Relaxed structures: Ba0.5Sr0.5Zr0.5Sn0.5O3/Sr0.5Pb0.5SnO3 on Ba0.5Sr0.5Zr0.5Sn0.5O3(001)

Each layer is strained to the substrate's lattice, and an alloy is one ordered cell. In a superlattice, the layers' middles were held while the interfaces relaxed.

Bulk Sr0.5Pb0.5SnO3, strained in its (001) plane, started from a⁻a⁻c⁺ tilts (Sr0.5Pb0.5SnO3), relaxed in r2SCAN:
{"group": "P2_1/m", "cell": {"a": 5.831, "b": 8.005, "c": 5.831, "beta": 90.0}, "sites": [["O", "2e", 0.0731, 0.75, 0.0068], ["O", "2e", 0.4311, 0.75, 0.5114], ["O", "4f", 0.2357, 0.0406, 0.2642], ["O", "4f", 0.2717, 0.0383, 0.771], ["Pb", "2e", 0.0176, 0.25, 0.5118], ["Sn", "2a", 0, 0, 0], ["Sn", "2d", 0.5, 0, 0.5], ["Sr", "2e", 0.4963, 0.25, 0.0185]]}

Bulk Sr0.5Pb0.5SnO3, strained in its (001) plane, started from a⁻a⁻c⁻ tilts (Sr0.5Pb0.5SnO3), relaxed in r2SCAN:
{"group": "P2/c", "cell": {"a": 5.831, "b": 5.831, "c": 7.998, "beta": 90.01}, "sites": [["O", "2e", 0, 0.0746, 0.75], ["O", "2f", 0.5, 0.4311, 0.75], ["O", "4g", 0.2464, 0.2538, 0.0411], ["O", "4g", 0.2468, 0.2534, 0.4589], ["Pb", "2f", 0.5, 0.0219, 0.25], ["Sn", "2a", 0, 0, 0], ["Sn", "2b", 0.5, 0.5, 0], ["Sr", "2e", 0, 0.4961, 0.25]]}

A superlattice of the two layers (5 Ba, 72 O, 6 Pb, 18 Sn, 13 Sr and 6 Zr atoms), relaxed in r2SCAN:
120
Lattice="5.831 0 0 0 5.831 0 0.0024 0.0024 48.7013" pbc="T T T"
Zr 5.829 0.003 0.015
Sn 2.94 2.934 0.02
O 4.28 1.378 0.188
O 4.521 4.235 0.325
O 0.218 0.151 2.089
Sr 5.824 2.834 2.114
O 2.613 2.857 2.059
Ba 2.93 5.801 2.076
O 4.46 4.294 3.887
O 4.343 1.411 4.06
Zr 2.9 2.919 4.134
Sn 5.829 5.82 4.134
O 1.481 4.415 4.219
O 1.361 1.525 4.384
Ba 2.896 0.022 6.193
O 3.155 3.042 6.204
Sr 5.8 2.95 6.191
O 5.654 5.638 6.18
O 1.363 1.573 7.993
Zr 0.001 0.001 8.249
O 4.301 1.403 8.249
Sn 2.916 2.916 8.249
O 1.532 4.43 8.249
O 4.469 4.26 8.504
O 0.15 0.221 10.324
O 2.696 2.768 10.298
Sr 0.035 2.883 10.311
Ba 2.94 5.809 10.311
O 4.489 4.279 12.118
Sn 0.001 0.001 12.373
O 4.319 1.386 12.371
Zr 2.917 2.917 12.373
O 1.515 4.448 12.375
O 1.345 1.554 12.629
Ba 2.894 0.025 14.435
Sr 5.799 2.951 14.435
O 3.138 3.065 14.449
O 5.683 5.613 14.422
O 1.369 1.563 16.246
O 1.513 4.42 16.449
Sn 2.905 2.922 16.502
Zr 0.004 5.823 16.503
O 4.313 1.425 16.553
O 4.448 4.277 16.753
Sr 0.004 2.851 18.535
O 0.21 0.169 18.582
O 2.629 2.841 18.557
Ba 2.937 5.808 18.572
O 4.554 4.241 20.35
O 4.281 1.354 20.499
Sn 0.004 0.022 20.64
Zr 2.935 2.932 20.631
O 1.585 4.528 20.827
O 1.339 1.583 20.902
Sr 0.011 3.054 22.642
Sr 2.891 0.126 22.666
O 3.279 2.93 22.676
O 5.436 5.7 22.663
O 1.328 1.586 24.311
O 1.606 4.528 24.376
Sn 0.009 0.017 24.665
Sn 2.896 2.918 24.668
O 4.205 1.297 24.907
O 4.512 4.238 24.971
O 0.418 0.018 26.673
Pb 5.738 2.903 26.67
O 2.522 2.985 26.673
Sr 2.939 5.714 26.66
O 4.463 4.286 28.349
O 4.229 1.323 28.378
Sn 5.829 0.014 28.679
Sn 2.917 2.913 28.681
O 1.371 1.546 29.009
O 1.583 4.497 28.979
Sr 2.893 0.108 30.681
O 3.317 2.861 30.685
Pb 0.105 3.006 30.686
O 5.409 5.779 30.685
O 1.377 1.543 32.366
O 1.587 4.498 32.384
Sn 0.002 0.002 32.691
Sn 2.918 2.918 32.691
O 4.249 1.338 32.998
O 4.459 4.293 33.016
O 0.429 0.042 34.692
Pb 5.731 2.849 34.692
O 2.516 2.984 34.692
Sr 2.939 5.726 34.692
O 4.249 1.338 36.387
O 4.459 4.293 36.368
Sn 0.002 0.002 36.693
Sn 2.918 2.918 36.693
O 1.377 1.543 37.018
O 1.587 4.498 37
Sr 2.896 0.11 38.695
O 3.32 2.851 38.695
Pb 0.105 2.987 38.695
O 5.407 5.794 38.695
O 1.37 1.548 40.364
O 1.59 4.502 40.393
Sn 2.918 2.915 40.693
Sn 5.832 5.831 40.69
O 4.242 1.33 40.997
O 4.463 4.288 41.019
O 0.428 0.074 42.688
Pb 5.738 2.825 42.689
O 2.514 2.98 42.692
Sr 2.94 5.711 42.697
O 4.22 1.316 44.417
O 4.494 4.259 44.366
Sn 2.909 2.926 44.693
Sn 0.005 5.828 44.68
O 1.348 1.576 45.03
O 1.631 4.545 44.969
Sr 2.902 0.131 46.693
O 3.323 2.904 46.691
Pb 0.043 2.962 46.707
O 5.465 5.788 46.675
O 1.391 1.582 48.465
O 1.64 4.525 48.531
